Relaxed structures from a DFT study of these cases:
- HfCl4 adsorbed on a full inhibitor layer of 2,2,6,6-tetramethyl-3,5-heptanedione (enol) (bound by Hthd → C11H19O2* + ½ H2; 1.3 per nm²) on bare W(110)
- the reaction HfCl4 → HfCl3* + Cl* at a full inhibitor layer of 2,2,6,6-tetramethyl-3,5-heptanedione (enol) (bound by Hthd → C11H19O2* + ½ H2; 1.3 per nm²) on bare W(110)
- the reaction [C11H19O2]* + HfCl4 → Cl* + [C11H19O2]HfCl3* at a full inhibitor layer of 2,2,6,6-tetramethyl-3,5-heptanedione (enol) (bound by Hthd → C11H19O2* + ½ H2; 1.3 per nm²) on bare W(110)
- HfCl4 adsorbed on a full inhibitor layer of 2,2,6,6-tetramethyl-3,5-heptanedione (enol) (bound by Hthd → C11H19O2* + ½ H2; 1.3 per nm²), less one molecule per cell, on bare W(110)
- the reaction HfCl4 → HfCl3* + Cl* at a full inhibitor layer of 2,2,6,6-tetramethyl-3,5-heptanedione (enol) (bound by Hthd → C11H19O2* + ½ H2; 1.3 per nm²), less one molecule per cell, on bare W(110)

They can include metastable forms and reference structures, such as a clean host or a free molecule. Learned potentials proposed many of the starting structures, and made any amorphous part.

A slab (C11Cl4H19HfO2W84), relaxed in r2SCAN+rVV10 with the first 42 atoms held:
121
Lattice="12.9382 0 0 -5.9863 11.47 0 0 0 25" pbc="T T F"
W 3.862 0.273 6
W 11.586 0.819 6
W 6.373 1.365 6
W 1.159 1.912 6
W 8.883 2.458 6
W 3.669 3.004 6
W -1.545 3.55 6
W 6.179 4.096 6
W 0.965 4.643 6
W 8.69 5.189 6
W 3.476 5.735 6
W -1.738 6.281 6
W 5.986 6.827 6
W 0.772 7.374 6
W 8.497 7.92 6
W 3.283 8.466 6
W -1.931 9.012 6
W 5.793 9.558 6
W 0.579 10.104 6
W -4.635 10.651 6
W 3.09 11.197 6
W 0 0 8.235
W 7.724 0.546 8.235
W 2.51 1.092 8.235
W 10.235 1.639 8.235
W 5.021 2.185 8.235
W -0.193 2.731 8.235
W 7.531 3.277 8.235
W 2.317 3.823 8.235
W 10.042 4.37 8.235
W 4.828 4.916 8.235
W -0.386 5.462 8.235
W 7.338 6.008 8.235
W 2.124 6.554 8.235
W -3.09 7.101 8.235
W 4.635 7.647 8.235
W -0.579 8.193 8.235
W 7.145 8.739 8.235
W 1.931 9.285 8.235
W -3.283 9.832 8.235
W 4.441 10.378 8.235
W -0.772 10.924 8.235
W 3.875 0.258 10.449
W 11.601 0.823 10.439
W -1.923 9.008 10.448
W 6.388 1.388 10.475
W 1.149 1.911 10.507
W 8.878 2.465 10.479
W 3.663 3.001 10.471
W -1.548 3.553 10.464
W 6.183 4.106 10.461
W 0.96 4.641 10.484
W 8.686 5.18 10.481
W 3.474 5.734 10.471
W -1.748 6.267 10.487
W 5.986 6.83 10.45
W 0.771 7.373 10.468
W 8.512 7.935 10.492
W 3.274 8.464 10.469
W 5.796 9.564 10.478
W 0.585 10.118 10.48
W -4.632 10.666 10.527
W 3.094 11.198 10.469
W 10.266 1.614 12.589
W 5.013 2.195 12.601
W 4.823 4.949 12.591
W -0.36 5.463 12.618
W 7.335 6.038 12.601
W 2.11 6.579 12.649
W -3.095 7.104 12.639
W 4.618 7.666 12.623
W -0.588 8.202 12.612
W 7.076 8.714 12.638
W 1.904 9.255 12.632
W 4.397 10.38 12.612
W -0.76 10.923 12.573
W 2.621 1.11 12.715
W -0.154 2.727 12.681
W 7.504 3.318 12.719
W 2.349 3.896 12.667
W 10.083 4.317 12.745
W 6.855 11.45 12.741
W 7.747 0.57 12.767
W -3.235 9.842 12.758
O 0.622 1.332 14.201
O 7.486 10.023 14.196
C 1.948 1.215 14.75
C -4.125 9.983 14.75
C -3.499 11.316 14.735
H 2.628 3.989 14.787
Hf 9.241 2.209 15.065
H -3.218 7.338 15.059
Cl 7.191 3.623 15.206
H 7.924 7.339 15.174
H -2.541 11.308 15.238
Cl 7.586 0.309 15.273
H 0.875 3.715 15.253
Cl 10.39 4.448 15.278
H 4.375 2.304 15.358
C 1.914 3.588 15.555
C 8.85 7.619 15.685
C 2.27 2.152 15.912
C -4.043 9.109 16.013
H -1.87 9.263 16.076
C 3.764 2.102 16.247
H 2.094 4.258 16.4
H 6.762 9.112 16.461
Cl 10.683 1.185 16.64
H 8.925 7.017 16.594
H 4.072 1.143 16.665
C -2.727 9.379 16.747
H 0.384 1.707 16.914
C 7.697 9.435 16.92
H 3.995 2.871 16.987
C 1.45 1.743 17.145
H -5.32 10.505 17.11
H -2.701 10.379 17.182
H 1.765 0.761 17.5
H -2.613 8.661 17.561
H 7.806 8.922 17.878
H 1.605 2.458 17.956

A slab (C11Cl4H19HfO2W84), relaxed in r2SCAN+rVV10 with the first 42 atoms held:
121
Lattice="12.9382 0 0 -5.9863 11.47 0 0 0 25" pbc="T T F"
W 3.862 0.273 6
W 11.586 0.819 6
W 6.373 1.365 6
W 1.159 1.912 6
W 8.883 2.458 6
W 3.669 3.004 6
W -1.545 3.55 6
W 6.179 4.096 6
W 0.965 4.643 6
W 8.69 5.189 6
W 3.476 5.735 6
W -1.738 6.281 6
W 5.986 6.827 6
W 0.772 7.374 6
W 8.497 7.92 6
W 3.283 8.466 6
W -1.931 9.012 6
W 5.793 9.558 6
W 0.579 10.104 6
W -4.635 10.651 6
W 3.09 11.197 6
W 0 0 8.235
W 7.724 0.546 8.235
W 2.51 1.092 8.235
W 10.235 1.639 8.235
W 5.021 2.185 8.235
W -0.193 2.731 8.235
W 7.531 3.277 8.235
W 2.317 3.823 8.235
W 10.042 4.37 8.235
W 4.828 4.916 8.235
W -0.386 5.462 8.235
W 7.338 6.008 8.235
W 2.124 6.554 8.235
W -3.09 7.101 8.235
W 4.635 7.647 8.235
W -0.579 8.193 8.235
W 7.145 8.739 8.235
W 1.931 9.285 8.235
W -3.283 9.832 8.235
W 4.441 10.378 8.235
W -0.772 10.924 8.235
W 3.875 0.257 10.449
W 11.6 0.823 10.435
W -1.922 9.008 10.447
W 6.388 1.388 10.474
W 1.148 1.91 10.508
W 8.876 2.465 10.477
W 3.661 3.001 10.471
W -1.548 3.553 10.464
W 6.182 4.108 10.461
W 0.96 4.641 10.485
W 8.686 5.18 10.481
W 3.475 5.733 10.472
W -1.747 6.268 10.487
W 5.986 6.831 10.45
W 0.771 7.373 10.467
W 8.513 7.935 10.492
W 3.274 8.464 10.47
W 5.797 9.563 10.478
W 0.585 10.117 10.479
W -4.632 10.668 10.527
W 3.095 11.198 10.47
W 10.265 1.616 12.586
W 5.013 2.193 12.598
W 4.824 4.95 12.588
W -0.359 5.463 12.616
W 7.337 6.039 12.601
W -3.093 7.103 12.636
W 4.619 7.668 12.623
W -0.586 8.201 12.61
W 7.08 8.715 12.638
W 1.901 9.253 12.632
W 4.397 10.382 12.61
W -0.758 10.923 12.571
W 2.624 1.11 12.718
W -0.153 2.726 12.682
W 7.504 3.32 12.718
W 2.349 3.895 12.668
W 10.083 4.316 12.744
W 2.111 6.579 12.65
W 6.852 11.45 12.742
W 7.746 0.571 12.765
W -3.236 9.838 12.761
O 0.619 1.331 14.2
O 7.484 10.03 14.198
C -3.5 11.319 14.738
C 1.944 1.215 14.752
H 2.667 3.972 14.774
C -4.126 9.986 14.752
Hf 9.238 2.207 15.061
H -3.217 7.34 15.078
Cl 7.192 3.629 15.206
H 0.9 3.733 15.222
H 7.924 7.344 15.177
H -2.54 11.312 15.238
Cl 7.585 0.307 15.27
Cl 10.381 4.449 15.28
H 4.378 2.276 15.381
C 1.934 3.595 15.537
C 8.846 7.624 15.696
C 2.264 2.158 15.913
C -4.046 9.115 16.018
H -1.871 9.264 16.088
C 3.753 2.091 16.264
H 2.112 4.274 16.376
H 6.758 9.123 16.464
Cl 10.684 1.163 16.619
H 8.911 7.026 16.609
H 4.041 1.13 16.694
C -2.731 9.386 16.755
H 0.362 1.746 16.9
C 7.693 9.448 16.922
H 3.986 2.862 17.001
C 1.425 1.773 17.141
H -5.323 10.52 17.104
H -2.704 10.388 17.187
H 1.725 0.794 17.516
H -2.622 8.671 17.573
H 1.58 2.5 17.942
H 7.801 8.941 17.884

A slab (C11H19O2W84), relaxed in r2SCAN+rVV10 with the first 42 atoms held:
116
Lattice="12.9382 0 0 -5.9863 11.47 0 0 0 25" pbc="T T F"
W 3.862 0.273 6
W 11.586 0.819 6
W 6.373 1.365 6
W 1.159 1.912 6
W 8.883 2.458 6
W 3.669 3.004 6
W -1.545 3.55 6
W 6.179 4.096 6
W 0.965 4.643 6
W 8.69 5.189 6
W 3.476 5.735 6
W -1.738 6.281 6
W 5.986 6.827 6
W 0.772 7.374 6
W 8.497 7.92 6
W 3.283 8.466 6
W -1.931 9.012 6
W 5.793 9.558 6
W 0.579 10.104 6
W -4.635 10.651 6
W 3.09 11.197 6
W 0 0 8.235
W 7.724 0.546 8.235
W 2.51 1.092 8.235
W 10.235 1.639 8.235
W 5.021 2.185 8.235
W -0.193 2.731 8.235
W 7.531 3.277 8.235
W 2.317 3.823 8.235
W 10.042 4.37 8.235
W 4.828 4.916 8.235
W -0.386 5.462 8.235
W 7.338 6.008 8.235
W 2.124 6.554 8.235
W -3.09 7.101 8.235
W 4.635 7.647 8.235
W -0.579 8.193 8.235
W 7.145 8.739 8.235
W 1.931 9.285 8.235
W -3.283 9.832 8.235
W 4.441 10.378 8.235
W -0.772 10.924 8.235
W 3.873 0.26 10.447
W 11.584 0.833 10.472
W 6.377 1.375 10.465
W 1.149 1.907 10.516
W 8.883 2.462 10.471
W 3.663 3.004 10.476
W -1.547 3.556 10.466
W 6.184 4.103 10.47
W 0.959 4.637 10.484
W 8.693 5.194 10.471
W 3.472 5.732 10.471
W -1.738 6.278 10.477
W 5.987 6.828 10.456
W 0.773 7.372 10.47
W 8.511 7.938 10.492
W 3.28 8.464 10.466
W -1.922 9.011 10.451
W 5.801 9.564 10.478
W 0.582 10.105 10.469
W -4.634 10.669 10.528
W 3.09 11.196 10.469
W 7.721 0.559 12.64
W 10.213 1.643 12.611
W 5.045 2.195 12.624
W 7.545 3.292 12.641
W 10.05 4.352 12.629
W 4.845 4.931 12.629
W -0.379 5.456 12.624
W 7.339 6.006 12.618
W 2.117 6.573 12.633
W -3.093 7.089 12.649
W 4.628 7.664 12.62
W -0.586 8.203 12.613
W 7.078 8.717 12.649
W 1.908 9.275 12.64
W 4.386 10.395 12.611
W -0.744 10.924 12.59
W 2.634 1.119 12.718
W -0.18 2.729 12.697
W 2.35 3.884 12.672
W -3.227 9.844 12.755
W 6.845 11.453 12.751
O 0.516 1.325 14.246
O 7.411 10.009 14.242
C 1.863 1.217 14.741
C -4.178 9.979 14.738
C -3.567 11.321 14.73
H 2.653 3.95 14.802
H -3.225 7.316 15.058
H 0.873 3.765 15.191
H 7.919 7.328 15.175
H -2.611 11.325 15.237
H 4.303 2.217 15.509
C 1.89 3.595 15.544
C 8.845 7.61 15.682
C 2.164 2.146 15.923
C -4.044 9.102 16.002
H -1.872 9.287 16.003
C 3.628 2.043 16.355
H 2.061 4.266 16.39
H 6.778 9.079 16.522
H 8.918 7.018 16.599
C -2.71 9.379 16.701
H 3.867 1.075 16.797
H 0.203 1.756 16.801
C 7.724 9.414 16.949
C 1.252 1.777 17.104
H 3.835 2.807 17.108
H -5.295 10.483 17.14
H -2.685 10.37 17.155
H 1.521 0.798 17.501
H -2.562 8.648 17.498
H 1.365 2.506 17.909
H 7.873 8.904 17.904

A slab (C11Cl4H19HfO2W84), relaxed in r2SCAN+rVV10 with the first 42 atoms held:
121
Lattice="12.9382 0 0 -5.9863 11.47 0 0 0 25" pbc="T T F"
W 3.862 0.273 6
W 11.586 0.819 6
W 6.373 1.365 6
W 1.159 1.912 6
W 8.883 2.458 6
W 3.669 3.004 6
W -1.545 3.55 6
W 6.179 4.096 6
W 0.965 4.643 6
W 8.69 5.189 6
W 3.476 5.735 6
W -1.738 6.281 6
W 5.986 6.827 6
W 0.772 7.374 6
W 8.497 7.92 6
W 3.283 8.466 6
W -1.931 9.012 6
W 5.793 9.558 6
W 0.579 10.104 6
W -4.635 10.651 6
W 3.09 11.197 6
W 0 0 8.235
W 7.724 0.546 8.235
W 2.51 1.092 8.235
W 10.235 1.639 8.235
W 5.021 2.185 8.235
W -0.193 2.731 8.235
W 7.531 3.277 8.235
W 2.317 3.823 8.235
W 10.042 4.37 8.235
W 4.828 4.916 8.235
W -0.386 5.462 8.235
W 7.338 6.008 8.235
W 2.124 6.554 8.235
W -3.09 7.101 8.235
W 4.635 7.647 8.235
W -0.579 8.193 8.235
W 7.145 8.739 8.235
W 1.931 9.285 8.235
W -3.283 9.832 8.235
W 4.441 10.378 8.235
W -0.772 10.924 8.235
W 3.868 0.261 10.444
W 11.598 0.822 10.438
W 5.987 6.825 10.45
W 6.383 1.376 10.475
W 1.147 1.909 10.51
W 8.883 2.475 10.466
W 3.661 3 10.474
W -1.546 3.559 10.467
W 6.185 4.105 10.465
W 0.963 4.639 10.481
W 8.686 5.182 10.484
W 3.475 5.73 10.473
W -1.746 6.273 10.484
W 0.778 7.378 10.476
W 8.509 7.936 10.491
W 3.278 8.457 10.462
W -1.921 9.015 10.455
W 5.797 9.562 10.476
W 0.58 10.107 10.487
W -4.632 10.666 10.524
W 3.088 11.184 10.475
W 10.266 1.615 12.591
W 5.011 2.21 12.596
W 4.825 4.952 12.601
W -0.361 5.46 12.615
W 7.336 6.032 12.602
W -3.107 7.096 12.639
W 4.61 7.672 12.619
W -0.616 8.162 12.611
W 7.073 8.705 12.633
W 4.406 10.382 12.609
W -0.754 10.906 12.612
W 7.794 0.622 12.678
W 2.621 1.117 12.724
W -0.155 2.728 12.681
W 7.503 3.295 12.731
W 2.346 3.89 12.67
W 10.076 4.325 12.743
W 2.1 6.583 12.651
W 1.902 9.244 12.692
W 6.856 11.451 12.739
W -3.224 9.848 12.764
O 0.594 1.324 14.208
O 7.504 10.016 14.185
Cl 0.928 10.729 14.586
C -3.508 11.326 14.745
C 1.918 1.215 14.761
H 2.627 3.958 14.813
C -4.112 9.981 14.754
Hf 9.244 2.303 15.042
H -3.176 7.347 15.076
H 0.857 3.739 15.22
H 7.967 7.322 15.178
H -2.549 11.333 15.247
Cl 7.08 3.377 15.3
Cl 10.436 4.411 15.337
H 4.315 2.248 15.511
C 1.88 3.59 15.563
C 8.884 7.616 15.695
C 2.185 2.148 15.942
C -4.035 9.108 16.019
H -1.865 9.296 16.11
C 3.653 2.071 16.366
H 2.043 4.264 16.408
H 6.765 9.083 16.438
H 8.959 7.021 16.609
Cl 9.966 0.773 16.679
H 3.911 1.108 16.81
H 0.229 1.711 16.811
C -2.733 9.399 16.77
C 7.69 9.413 16.913
C 1.276 1.756 17.118
H 3.858 2.842 17.112
H -5.34 10.481 17.109
H -2.728 10.4 17.205
H 1.564 0.783 17.515
H -2.618 8.683 17.586
H 1.368 2.487 17.925
H 7.792 8.894 17.868
